Relaxed structures from a DFT study of Ga on Si's site at the Si core of the basal 30° Shockley partial in SiC (P63mc)

They can include metastable forms and reference structures, such as a clean host or a free molecule. Learned potentials proposed many of the starting structures, and made any amorphous part.

The defect in the perfect supercell (C448GaSi447, charge -1), relaxed in r2SCAN:
896
Lattice="18.6574 -20.1532 -1.5388 18.6574 20.1532 1.5388 0 0 12.3107" pbc="T T T"
Ga 18.657 -20.146 -1.539
Si 17.773 -17.622 -0.008
C 17.762 -15.72 0.01
Si 15.992 -15.112 0.002
Si 21.324 -15.113 -0.001
C 15.989 -13.221 0
C 21.324 -13.222 0.002
Si 14.215 -12.595 0
Si 19.546 -12.596 0
Si 24.875 -12.598 0
C 14.214 -10.7 0
C 19.546 -10.699 0
C 24.877 -10.702 0
Si 10.661 -10.078 0
Si 15.992 -10.078 0
Si 21.323 -10.078 0
Si 26.653 -10.079 0
C 10.662 -8.189 0
C 15.992 -8.188 0
C 21.323 -8.188 0
C 26.653 -8.189 0
Si 7.107 -7.558 0
Si 12.438 -7.558 0
Si 17.769 -7.558 0
Si 23.1 -7.558 0
Si 28.431 -7.558 0
C 7.109 -5.665 0
C 12.439 -5.663 0
C 17.769 -5.663 0
C 23.1 -5.663 0
C 28.43 -5.664 0
Si 5.33 -5.039 0
Si 10.661 -5.04 0
Si 15.992 -5.04 0
Si 21.323 -5.04 0
Si 26.654 -5.04 0
Si 31.986 -5.038 0
C 5.333 -3.153 0
C 10.663 -3.151 0
C 15.992 -3.151 0
C 21.323 -3.151 0
C 26.652 -3.151 0
C 31.983 -3.151 0
Si 3.55 -2.521 0
Si 8.884 -2.52 0
Si 14.215 -2.52 0
Si 19.546 -2.52 0
Si 24.877 -2.52 0
Si 30.209 -2.519 0
C 35.431 -0.663 0
C 3.554 -0.628 0
C 8.887 -0.626 0
C 14.216 -0.625 0
C 19.546 -0.625 0
C 24.875 -0.625 0
C 30.202 -0.625 0
Si 5.324 -0.004 0
Si 10.661 -0.002 0
Si 15.992 -0.001 0
Si 21.323 -0.001 0
Si 26.653 -0.002 0
Si 31.984 -0.005 0
C 18.656 -18.265 1.537
Si 20.431 -17.638 1.534
C 15.101 -15.739 1.54
C 20.434 -15.737 1.538
Si 18.655 -15.113 1.54
C 13.326 -13.227 1.539
C 18.659 -13.221 1.541
C 23.988 -13.227 1.539
Si 16.881 -12.596 1.539
Si 22.211 -12.596 1.54
C 11.549 -10.702 1.539
C 16.88 -10.699 1.539
C 22.212 -10.699 1.54
Si 13.327 -10.078 1.539
Si 18.658 -10.078 1.539
Si 23.988 -10.078 1.539
C 7.996 -8.19 1.539
C 13.327 -8.189 1.539
C 18.657 -8.188 1.539
C 23.988 -8.189 1.539
C 29.318 -8.19 1.539
Si 9.773 -7.558 1.539
Si 15.104 -7.558 1.539
Si 20.434 -7.558 1.539
Si 25.765 -7.558 1.539
C 9.774 -5.664 1.539
C 15.104 -5.663 1.539
C 20.434 -5.663 1.539
C 25.765 -5.663 1.539
C 31.095 -5.664 1.539
Si 7.996 -5.04 1.539
Si 13.327 -5.04 1.539
Si 18.657 -5.04 1.539
Si 23.988 -5.04 1.539
Si 29.32 -5.039 1.539
C 7.998 -3.152 1.539
C 13.328 -3.151 1.539
C 18.658 -3.151 1.539
C 23.988 -3.151 1.539
C 29.317 -3.151 1.539
Si 6.218 -2.52 1.539
Si 11.55 -2.52 1.539
Si 16.881 -2.52 1.539
Si 22.211 -2.52 1.539
Si 27.543 -2.52 1.539
Si 32.873 -2.518 1.541
C 6.223 -0.626 1.539
C 11.552 -0.625 1.539
C 16.881 -0.625 1.539
C 22.211 -0.625 1.539
C 27.539 -0.625 1.539
Si 7.995 -0.002 1.538
Si 13.327 -0.002 1.539
Si 18.658 -0.001 1.539
Si 23.988 -0.001 1.539
Si 29.318 -0.002 1.539
Si 34.64 -0.011 1.53
C 2.665 1.887 1.538
C 7.997 1.887 1.539
C 13.328 1.887 1.539
C 18.658 1.887 1.539
C 23.988 1.887 1.539
C 29.318 1.887 1.539
C 34.649 1.888 1.539
Si 4.436 2.515 1.539
Si 9.772 2.518 1.539
Si 15.104 2.518 1.539
Si 20.434 2.518 1.539
Si 25.766 2.518 1.539
Si 31.098 2.516 1.538
C 4.444 4.414 1.54
C 9.773 4.413 1.539
C 15.104 4.413 1.539
C 20.434 4.413 1.539
C 25.765 4.413 1.539
C 31.095 4.413 1.539
Si 7.995 5.036 1.539
Si 13.326 5.037 1.539
Si 18.657 5.037 1.539
Si 23.989 5.037 1.539
Si 29.32 5.036 1.539
C 7.996 6.925 1.539
C 13.327 6.925 1.539
C 18.657 6.925 1.539
C 23.988 6.925 1.539
C 29.318 6.925 1.539
Si 11.549 7.556 1.539
Si 16.881 7.557 1.539
Si 22.211 7.557 1.539
Si 27.543 7.556 1.539
C 16.881 9.45 1.539
C 11.55 9.45 1.539
C 22.211 9.45 1.539
C 27.542 9.451 1.539
Si 13.327 10.075 1.539
Si 18.657 10.076 1.539
Si 23.988 10.075 1.539
C 13.326 11.962 1.539
C 18.657 11.961 1.539
C 23.989 11.961 1.539
Si 15.104 12.595 1.539
Si 20.433 12.597 1.539
C 15.102 14.486 1.539
C 20.434 14.488 1.539
Si 18.657 15.127 1.539
C 18.657 17.01 1.539
Si 16.867 17.64 1.539
C 0.941 -0.663 1.628
C 32.852 -0.625 1.55
Si 2.662 -0.011 1.55
Si 17.771 -17.638 3.073
C 17.768 -15.739 3.078
Si 15.993 -15.119 3.077
Si 21.32 -15.118 3.077
C 15.992 -13.227 3.078
C 21.323 -13.226 3.078
Si 14.216 -12.598 3.078
Si 19.546 -12.596 3.078
Si 24.876 -12.598 3.078
C 14.215 -10.701 3.078
C 19.547 -10.699 3.078
C 24.877 -10.702 3.078
Si 10.661 -10.079 3.078
Si 15.992 -10.079 3.078
Si 21.323 -10.078 3.078
Si 26.653 -10.079 3.078
C 10.662 -8.19 3.078
C 15.992 -8.188 3.078
C 21.323 -8.188 3.078
C 26.653 -8.19 3.078
Si 7.107 -7.558 3.078
Si 12.438 -7.559 3.078
Si 17.769 -7.558 3.078
Si 23.1 -7.558 3.078
Si 28.431 -7.558 3.078
C 7.109 -5.665 3.078
C 12.439 -5.663 3.078
C 17.769 -5.663 3.078
C 23.1 -5.663 3.078
C 28.43 -5.664 3.078
Si 5.33 -5.039 3.077
Si 10.661 -5.04 3.078
Si 15.992 -5.04 3.078
Si 21.323 -5.04 3.078
Si 26.654 -5.04 3.078
Si 31.985 -5.04 3.078
C 5.334 -3.153 3.079
C 10.663 -3.151 3.078
C 15.992 -3.151 3.078
C 21.323 -3.151 3.078
C 26.652 -3.151 3.078
C 31.981 -3.153 3.079
Si 3.555 -2.518 3.076
Si 8.884 -2.52 3.078
Si 14.215 -2.52 3.078
Si 19.546 -2.52 3.078
Si 24.877 -2.52 3.078
Si 30.207 -2.52 3.079
C 3.575 -0.625 3.086
C 8.887 -0.625 3.078
C 14.216 -0.625 3.078
C 19.546 -0.625 3.078
C 24.875 -0.625 3.078
C 30.199 -0.626 3.082
C 35.537 -0.628 3.076
Si 0.012 -0.011 3.078
Si 5.336 -0.003 3.082
Si 10.662 -0.002 3.078
Si 15.992 -0.001 3.078
Si 21.323 -0.001 3.078
Si 26.653 -0.002 3.078
Si 31.977 -0.003 3.081
C 5.333 1.888 3.078
C 10.662 1.887 3.078
C 15.993 1.887 3.078
C 21.323 1.887 3.078
C 26.652 1.887 3.078
C 31.981 1.888 3.079
Si 7.106 2.518 3.078
Si 12.438 2.518 3.078
Si 17.769 2.518 3.078
Si 23.1 2.518 3.078
Si 28.431 2.517 3.078
Si 33.764 2.515 3.074
C 7.109 4.413 3.078
C 12.439 4.413 3.078
C 17.769 4.413 3.078
C 23.099 4.413 3.078
C 28.43 4.413 3.078
Si 5.33 5.035 3.078
Si 10.661 5.036 3.078
Si 15.992 5.037 3.078
Si 21.323 5.037 3.078
Si 26.654 5.036 3.078
Si 31.985 5.035 3.078
C 10.661 6.925 3.078
C 15.992 6.925 3.078
C 21.323 6.925 3.078
C 26.653 6.925 3.078
Si 8.884 7.556 3.078
Si 14.215 7.557 3.078
Si 19.546 7.557 3.078
Si 24.877 7.556 3.078
Si 30.208 7.556 3.078
C 19.546 9.45 3.078
C 8.884 9.451 3.078
C 14.215 9.45 3.078
C 24.877 9.45 3.078
Si 10.661 10.075 3.078
Si 15.992 10.076 3.078
Si 21.323 10.076 3.078
Si 26.653 10.075 3.078
C 15.992 11.962 3.078
C 21.323 11.962 3.078
Si 12.439 12.595 3.078
Si 17.769 12.597 3.077
Si 23.1 12.595 3.078
C 17.768 14.487 3.077
C 23.102 14.485 3.078
Si 15.992 15.113 3.08
Si 21.324 15.113 3.077
C 15.987 16.991 3.083
C 21.33 16.991 3.079
Si 19.552 17.64 3.088
C 18.656 -18.265 4.616
Si 20.433 -17.638 4.617
C 15.103 -15.74 4.616
C 20.434 -15.74 4.616
Si 18.656 -15.119 4.617
C 13.327 -13.227 4.617
C 18.658 -13.226 4.616
C 23.989 -13.227 4.616
Si 16.881 -12.598 4.617
Si 22.211 -12.598 4.616
C 11.55 -10.702 4.617
C 16.881 -10.701 4.617
C 22.212 -10.701 4.616
Si 13.327 -10.079 4.617
Si 18.658 -10.078 4.616
Si 23.988 -10.079 4.617
C 7.996 -8.19 4.617
C 13.327 -8.189 4.617
C 18.657 -8.188 4.617
C 23.988 -8.189 4.617
C 29.318 -8.19 4.617
Si 9.773 -7.558 4.617
Si 15.104 -7.559 4.617
Si 20.434 -7.558 4.617
Si 25.765 -7.559 4.617
C 9.774 -5.664 4.617
C 15.104 -5.663 4.617
C 20.434 -5.663 4.617
C 25.765 -5.664 4.617
C 31.094 -5.665 4.617
Si 7.996 -5.039 4.617
Si 13.327 -5.04 4.617
Si 18.657 -5.04 4.617
Si 23.988 -5.04 4.616
Si 29.319 -5.04 4.617
C 7.999 -3.152 4.617
C 13.328 -3.151 4.617
C 18.658 -3.151 4.617
C 23.987 -3.151 4.616
C 29.316 -3.152 4.617
Si 6.22 -2.519 4.617
Si 11.55 -2.52 4.617
Si 16.881 -2.52 4.617
Si 22.211 -2.52 4.616
Si 27.542 -2.52 4.617
Si 32.873 -2.52 4.616
C 0.887 -0.625 4.63
C 6.229 -0.626 4.619
C 11.552 -0.625 4.616
C 16.881 -0.625 4.617
C 22.21 -0.625 4.616
C 27.538 -0.625 4.618
C 32.87 -0.626 4.617
Si 2.665 -0.005 4.616
Si 7.999 -0.002 4.618
Si 13.327 -0.002 4.616
Si 18.657 -0.001 4.617
Si 23.988 -0.001 4.616
Si 29.316 -0.002 4.618
Si 34.653 -0.005 4.612
C 2.665 1.887 4.616
C 7.998 1.887 4.617
C 13.328 1.887 4.617
C 18.658 1.887 4.617
C 23.987 1.887 4.616
C 29.317 1.887 4.617
C 34.648 1.887 4.616
Si 4.44 2.516 4.616
Si 9.773 2.518 4.617
Si 15.104 2.518 4.617
Si 20.434 2.518 4.617
Si 25.765 2.518 4.616
Si 31.097 2.517 4.617
C 4.442 4.413 4.617
C 9.774 4.413 4.617
C 15.104 4.413 4.617
C 20.434 4.413 4.617
C 25.764 4.413 4.617
C 31.094 4.414 4.617
Si 7.995 5.036 4.617
Si 13.326 5.037 4.617
Si 18.658 5.037 4.617
Si 23.988 5.037 4.617
Si 29.32 5.036 4.617
C 7.996 6.925 4.617
C 13.327 6.925 4.617
C 18.657 6.925 4.617
C 23.988 6.925 4.617
C 29.318 6.926 4.617
Si 11.549 7.556 4.617
Si 16.881 7.557 4.617
Si 22.211 7.557 4.617
Si 27.542 7.556 4.617
C 16.881 9.45 4.617
C 11.55 9.45 4.617
C 22.211 9.45 4.617
C 27.542 9.451 4.617
Si 13.326 10.075 4.617
Si 18.657 10.076 4.616
Si 23.988 10.075 4.617
C 13.326 11.962 4.617
C 18.657 11.962 4.617
C 23.988 11.962 4.617
Si 15.104 12.594 4.617
Si 20.434 12.596 4.617
C 15.101 14.485 4.618
C 20.434 14.486 4.617
Si 18.655 15.113 4.618
C 18.655 16.991 4.621
Si 16.882 17.632 4.614
Si 17.771 -17.638 6.159
C 17.768 -15.739 6.154
Si 15.993 -15.119 6.156
Si 21.32 -15.119 6.157
C 15.992 -13.227 6.155
C 21.323 -13.226 6.155
Si 14.216 -12.598 6.156
Si 19.546 -12.596 6.155
Si 24.876 -12.598 6.155
C 14.215 -10.701 6.155
C 19.547 -10.699 6.155
C 24.877 -10.702 6.155
Si 10.662 -10.079 6.155
Si 15.992 -10.079 6.155
Si 21.323 -10.078 6.155
Si 26.653 -10.079 6.155
C 10.662 -8.19 6.155
C 15.992 -8.188 6.155
C 21.323 -8.188 6.155
C 26.653 -8.19 6.155
Si 7.107 -7.558 6.155
Si 12.438 -7.559 6.155
Si 17.769 -7.558 6.155
Si 23.1 -7.558 6.155
Si 28.43 -7.559 6.155
C 7.108 -5.664 6.155
C 12.439 -5.663 6.155
C 17.769 -5.663 6.155
C 23.1 -5.663 6.155
C 28.429 -5.664 6.155
Si 5.33 -5.038 6.155
Si 10.662 -5.04 6.155
Si 15.992 -5.04 6.155
Si 21.323 -5.04 6.155
Si 26.654 -5.04 6.155
Si 31.984 -5.04 6.155
C 5.332 -3.151 6.155
C 10.663 -3.151 6.155
C 15.992 -3.151 6.155
C 21.323 -3.151 6.155
C 26.652 -3.151 6.155
C 31.982 -3.152 6.155
Si 3.552 -2.518 6.155
Si 8.886 -2.52 6.155
Si 14.215 -2.52 6.155
Si 19.546 -2.52 6.155
Si 24.876 -2.52 6.155
Si 30.207 -2.52 6.155
C 3.559 -0.625 6.155
C 8.891 -0.625 6.155
C 14.216 -0.625 6.155
C 19.546 -0.625 6.155
C 24.874 -0.625 6.155
C 30.204 -0.625 6.155
C 35.535 -0.626 6.155
Si 0.002 -0.003 6.155
Si 5.332 -0.003 6.155
Si 10.664 -0.002 6.155
Si 15.992 -0.001 6.155
Si 21.323 -0.001 6.155
Si 26.651 -0.002 6.155
Si 31.985 -0.003 6.155
C 5.332 1.887 6.155
C 10.663 1.887 6.155
C 15.993 1.887 6.155
C 21.323 1.887 6.155
C 26.652 1.887 6.155
C 31.983 1.887 6.155
Si 7.106 2.517 6.155
Si 12.438 2.518 6.155
Si 17.769 2.518 6.155
Si 23.1 2.518 6.155
Si 28.431 2.518 6.155
Si 33.764 2.515 6.155
C 7.108 4.413 6.155
C 12.439 4.413 6.155
C 17.769 4.413 6.155
C 23.099 4.413 6.155
C 28.429 4.413 6.155
Si 5.329 5.035 6.155
Si 10.661 5.036 6.155
Si 15.992 5.037 6.155
Si 21.323 5.037 6.155
Si 26.654 5.037 6.155
Si 31.985 5.035 6.155
C 10.662 6.925 6.155
C 15.992 6.925 6.155
C 21.323 6.925 6.155
C 26.653 6.925 6.155
Si 8.884 7.556 6.155
Si 14.215 7.556 6.155
Si 19.546 7.557 6.155
Si 24.877 7.557 6.155
Si 30.208 7.556 6.155
C 14.215 9.45 6.155
C 19.546 9.45 6.155
C 8.885 9.451 6.155
C 24.877 9.45 6.155
Si 10.661 10.075 6.155
Si 15.992 10.075 6.156
Si 21.323 10.076 6.155
Si 26.653 10.075 6.155
C 15.991 11.96 6.156
C 21.323 11.962 6.156
Si 12.438 12.595 6.155
Si 17.768 12.594 6.156
Si 23.099 12.596 6.155
C 17.767 14.484 6.157
C 23.1 14.489 6.155
Si 15.992 15.114 6.156
Si 21.321 15.116 6.154
C 15.99 17 6.156
C 21.323 17.002 6.155
Si 19.542 17.636 6.155
C 18.656 -18.265 7.696
Si 20.431 -17.638 7.698
C 15.101 -15.739 7.693
C 20.434 -15.737 7.695
Si 18.655 -15.113 7.693
C 13.326 -13.227 7.694
C 18.659 -13.221 7.692
C 23.988 -13.227 7.694
Si 16.881 -12.596 7.694
Si 22.211 -12.596 7.693
C 11.549 -10.702 7.694
C 16.88 -10.699 7.694
C 22.212 -10.699 7.693
Si 13.327 -10.078 7.694
Si 18.658 -10.078 7.694
Si 23.988 -10.078 7.694
C 7.996 -8.19 7.694
C 13.327 -8.189 7.694
C 18.657 -8.188 7.694
C 23.988 -8.189 7.694
C 29.318 -8.19 7.694
Si 9.773 -7.558 7.694
Si 15.104 -7.558 7.694
Si 20.434 -7.558 7.694
Si 25.765 -7.558 7.694
C 9.774 -5.664 7.694
C 15.104 -5.663 7.694
C 20.434 -5.663 7.694
C 25.765 -5.664 7.694
C 31.094 -5.665 7.694
Si 7.996 -5.039 7.694
Si 13.327 -5.04 7.694
Si 18.657 -5.04 7.694
Si 23.988 -5.04 7.694
Si 29.319 -5.04 7.694
C 7.999 -3.152 7.694
C 13.328 -3.151 7.694
C 18.658 -3.151 7.694
C 23.987 -3.151 7.694
C 29.316 -3.152 7.694
Si 6.22 -2.519 7.694
Si 11.55 -2.52 7.694
Si 16.881 -2.52 7.694
Si 22.211 -2.52 7.694
Si 27.542 -2.52 7.694
Si 32.873 -2.52 7.694
C 0.887 -0.625 7.68
C 6.229 -0.626 7.691
C 11.552 -0.625 7.695
C 16.881 -0.625 7.694
C 22.21 -0.625 7.694
C 27.538 -0.625 7.693
C 32.87 -0.626 7.694
Si 2.665 -0.005 7.695
Si 7.999 -0.002 7.693
Si 13.327 -0.002 7.694
Si 18.657 -0.001 7.694
Si 23.988 -0.001 7.694
Si 29.316 -0.002 7.693
Si 34.653 -0.005 7.699
C 2.665 1.887 7.695
C 7.998 1.887 7.694
C 13.328 1.887 7.694
C 18.658 1.887 7.694
C 23.987 1.887 7.694
C 29.317 1.887 7.694
C 34.648 1.887 7.695
Si 4.44 2.516 7.695
Si 9.773 2.518 7.694
Si 15.104 2.518 7.694
Si 20.434 2.518 7.694
Si 25.765 2.518 7.694
Si 31.097 2.517 7.694
C 4.442 4.413 7.694
C 9.774 4.413 7.694
C 15.104 4.413 7.694
C 20.434 4.413 7.694
C 25.764 4.413 7.694
C 31.094 4.414 7.694
Si 7.995 5.036 7.694
Si 13.326 5.037 7.694
Si 18.658 5.037 7.694
Si 23.988 5.037 7.694
Si 29.32 5.036 7.694
C 7.996 6.925 7.694
C 13.327 6.925 7.694
C 18.657 6.925 7.694
C 23.988 6.925 7.694
C 29.318 6.926 7.694
Si 11.549 7.556 7.694
Si 16.881 7.556 7.694
Si 22.211 7.557 7.694
Si 27.542 7.556 7.694
C 16.881 9.449 7.694
C 11.55 9.45 7.694
C 22.211 9.45 7.694
C 27.542 9.451 7.694
Si 13.327 10.075 7.694
Si 18.658 10.075 7.694
Si 23.988 10.076 7.694
C 13.326 11.962 7.694
C 18.658 11.961 7.694
C 23.988 11.963 7.694
Si 15.104 12.595 7.694
Si 20.434 12.596 7.694
C 15.102 14.487 7.694
C 20.434 14.489 7.694
Si 18.655 15.114 7.694
C 18.656 16.999 7.694
Si 16.88 17.633 7.694
Si 17.773 -17.621 9.241
C 17.762 -15.72 9.223
Si 15.992 -15.112 9.231
Si 21.324 -15.113 9.234
C 15.989 -13.221 9.233
C 21.324 -13.222 9.231
Si 14.215 -12.595 9.233
Si 19.546 -12.596 9.233
Si 24.875 -12.598 9.233
C 14.214 -10.7 9.233
C 19.546 -10.699 9.233
C 24.877 -10.702 9.233
Si 10.661 -10.078 9.233
Si 15.992 -10.078 9.233
Si 21.323 -10.078 9.233
Si 26.653 -10.079 9.233
C 10.662 -8.189 9.233
C 15.992 -8.188 9.233
C 21.323 -8.188 9.233
C 26.653 -8.19 9.233
Si 7.107 -7.558 9.233
Si 12.438 -7.558 9.233
Si 17.769 -7.558 9.233
Si 23.1 -7.558 9.233
Si 28.431 -7.558 9.233
C 7.109 -5.665 9.233
C 12.439 -5.663 9.233
C 17.769 -5.663 9.233
C 23.1 -5.663 9.233
C 28.43 -5.664 9.233
Si 5.33 -5.039 9.233
Si 10.661 -5.04 9.233
Si 15.992 -5.04 9.233
Si 21.323 -5.04 9.233
Si 26.654 -5.04 9.233
Si 31.985 -5.039 9.232
C 5.334 -3.153 9.232
C 10.663 -3.151 9.233
C 15.992 -3.151 9.233
C 21.323 -3.151 9.233
C 26.652 -3.151 9.233
C 31.981 -3.153 9.231
Si 3.555 -2.518 9.235
Si 8.884 -2.52 9.233
Si 14.215 -2.52 9.233
Si 19.546 -2.52 9.233
Si 24.877 -2.52 9.233
Si 30.207 -2.52 9.232
C 3.575 -0.625 9.224
C 8.887 -0.625 9.233
C 14.216 -0.625 9.233
C 19.546 -0.625 9.233
C 24.875 -0.625 9.233
C 30.198 -0.626 9.229
C 35.537 -0.628 9.235
Si 0.012 -0.011 9.233
Si 5.336 -0.003 9.229
Si 10.662 -0.002 9.233
Si 15.992 -0.001 9.233
Si 21.323 -0.001 9.233
Si 26.653 -0.002 9.233
Si 31.977 -0.003 9.23
C 5.333 1.888 9.233
C 10.663 1.887 9.233
C 15.993 1.887 9.233
C 21.323 1.887 9.233
C 26.652 1.887 9.233
C 31.981 1.888 9.231
Si 7.106 2.518 9.233
Si 12.438 2.518 9.233
Si 17.769 2.518 9.233
Si 23.1 2.518 9.233
Si 28.431 2.517 9.233
Si 33.764 2.515 9.237
C 7.109 4.413 9.233
C 12.439 4.413 9.233
C 17.769 4.413 9.233
C 23.099 4.413 9.233
C 28.43 4.413 9.233
Si 5.33 5.035 9.233
Si 10.661 5.036 9.233
Si 15.992 5.037 9.233
Si 21.323 5.037 9.233
Si 26.654 5.036 9.233
Si 31.985 5.035 9.233
C 10.661 6.925 9.233
C 15.992 6.925 9.233
C 21.323 6.925 9.233
C 26.653 6.925 9.233
Si 8.884 7.556 9.233
Si 14.215 7.556 9.233
Si 19.546 7.557 9.233
Si 24.877 7.557 9.233
Si 30.208 7.556 9.233
C 14.215 9.45 9.233
C 19.546 9.45 9.233
C 8.884 9.451 9.233
C 24.877 9.45 9.233
Si 10.661 10.075 9.233
Si 15.992 10.075 9.233
Si 21.323 10.076 9.233
Si 26.653 10.075 9.233
C 15.991 11.96 9.233
C 21.323 11.962 9.233
Si 12.438 12.595 9.233
Si 17.768 12.594 9.233
Si 23.099 12.596 9.233
C 17.767 14.484 9.232
C 23.1 14.489 9.233
Si 15.992 15.114 9.233
Si 21.321 15.116 9.234
C 15.99 17 9.232
C 21.323 17.002 9.233
Si 19.542 17.636 9.233
C 0.941 -0.663 10.683
C 18.657 -18.149 10.772
Si 20.425 -17.622 10.772
C 15.104 -15.737 10.772
C 20.446 -15.721 10.772
Si 18.657 -15.121 10.772
C 13.326 -13.226 10.772
C 18.657 -13.224 10.772
C 23.988 -13.227 10.772
Si 16.881 -12.596 10.772
Si 22.21 -12.596 10.772
C 11.549 -10.702 10.772
C 16.88 -10.699 10.772
C 22.212 -10.7 10.772
Si 13.326 -10.078 10.772
Si 18.658 -10.078 10.772
Si 23.988 -10.078 10.772
C 7.996 -8.19 10.772
C 13.326 -8.188 10.772
C 18.657 -8.188 10.772
C 23.988 -8.189 10.772
C 29.318 -8.19 10.772
Si 9.773 -7.558 10.772
Si 15.104 -7.558 10.772
Si 20.434 -7.558 10.772
Si 25.765 -7.558 10.772
C 9.774 -5.664 10.772
C 15.104 -5.663 10.772
C 20.434 -5.663 10.772
C 25.765 -5.664 10.772
C 31.095 -5.664 10.772
Si 7.996 -5.04 10.772
Si 13.327 -5.04 10.772
Si 18.657 -5.04 10.772
Si 23.988 -5.04 10.772
Si 29.32 -5.039 10.772
C 7.998 -3.152 10.772
C 13.328 -3.151 10.772
C 18.658 -3.151 10.772
C 23.988 -3.151 10.772
C 29.317 -3.151 10.772
Si 6.218 -2.52 10.772
Si 11.55 -2.52 10.772
Si 16.881 -2.52 10.772
Si 22.211 -2.52 10.772
Si 27.543 -2.52 10.772
Si 32.873 -2.518 10.77
C 6.223 -0.626 10.772
C 11.552 -0.625 10.772
C 16.881 -0.625 10.772
C 22.21 -0.625 10.772
C 27.539 -0.625 10.772
C 32.852 -0.625 10.76
Si 2.662 -0.011 10.76
Si 7.995 -0.002 10.772
Si 13.327 -0.002 10.772
Si 18.658 -0.001 10.772
Si 23.988 -0.001 10.772
Si 29.318 -0.002 10.771
Si 34.64 -0.011 10.781
C 2.665 1.887 10.773
C 7.997 1.887 10.772
C 13.328 1.887 10.772
C 18.658 1.887 10.772
C 23.988 1.887 10.772
C 29.317 1.887 10.772
C 34.649 1.888 10.772
Si 4.436 2.515 10.772
Si 9.772 2.518 10.772
Si 15.104 2.518 10.772
Si 20.434 2.518 10.772
Si 25.766 2.518 10.772
Si 31.098 2.516 10.772
C 4.444 4.414 10.771
C 9.774 4.413 10.772
C 15.104 4.413 10.772
C 20.434 4.413 10.772
C 25.765 4.413 10.772
C 31.095 4.413 10.772
Si 7.995 5.036 10.772
Si 13.326 5.037 10.772
Si 18.658 5.037 10.772
Si 23.989 5.037 10.772
Si 29.32 5.036 10.772
C 7.996 6.925 10.772
C 13.327 6.925 10.772
C 18.657 6.925 10.772
C 23.988 6.925 10.772
C 29.318 6.925 10.772
Si 11.549 7.556 10.772
Si 16.881 7.557 10.772
Si 22.211 7.557 10.772
Si 27.543 7.556 10.772
C 16.881 9.45 10.772
C 11.549 9.45 10.772
C 22.211 9.45 10.772
C 27.542 9.451 10.772
Si 13.326 10.075 10.772
Si 18.657 10.076 10.772
Si 23.988 10.075 10.772
C 13.326 11.962 10.772
C 18.657 11.962 10.772
C 23.989 11.962 10.771
Si 15.104 12.594 10.771
Si 20.434 12.596 10.772
C 15.102 14.485 10.77
C 20.434 14.486 10.772
Si 18.655 15.113 10.771
C 18.654 16.991 10.767
Si 16.882 17.632 10.774
C 5.331 1.887 12.311
C 10.662 1.887 12.311
C 15.992 1.887 12.311
C 21.323 1.887 12.311
C 26.653 1.887 12.311
C 31.983 1.887 12.311
Si 7.104 2.516 12.311
Si 12.438 2.518 12.311
Si 17.769 2.518 12.311
Si 23.1 2.518 12.311
Si 28.432 2.517 12.311
Si 33.767 2.515 12.31
C 7.108 4.413 12.311
C 12.439 4.413 12.311
C 17.769 4.413 12.311
C 23.099 4.413 12.311
C 28.43 4.413 12.311
Si 5.329 5.035 12.311
Si 10.661 5.036 12.311
Si 15.992 5.037 12.311
Si 21.323 5.037 12.311
Si 26.654 5.036 12.311
Si 31.987 5.035 12.311
C 10.661 6.925 12.311
C 15.992 6.925 12.311
C 21.323 6.925 12.311
C 26.653 6.925 12.311
Si 8.884 7.556 12.311
Si 14.215 7.556 12.311
Si 19.546 7.557 12.311
Si 24.877 7.556 12.311
Si 30.208 7.556 12.311
C 19.546 9.45 12.311
C 8.884 9.451 12.311
C 14.215 9.45 12.311
C 24.877 9.45 12.31
Si 10.661 10.075 12.311
Si 15.992 10.076 12.311
Si 21.323 10.076 12.311
Si 26.653 10.075 12.311
C 15.992 11.962 12.311
C 21.323 11.962 12.311
Si 12.439 12.595 12.311
Si 17.769 12.597 12.312
Si 23.1 12.595 12.311
C 17.768 14.487 12.311
C 23.102 14.485 12.311
Si 15.991 15.113 12.309
Si 21.324 15.113 12.311
C 15.987 16.991 12.306
C 21.329 16.991 12.31
Si 19.552 17.64 12.3
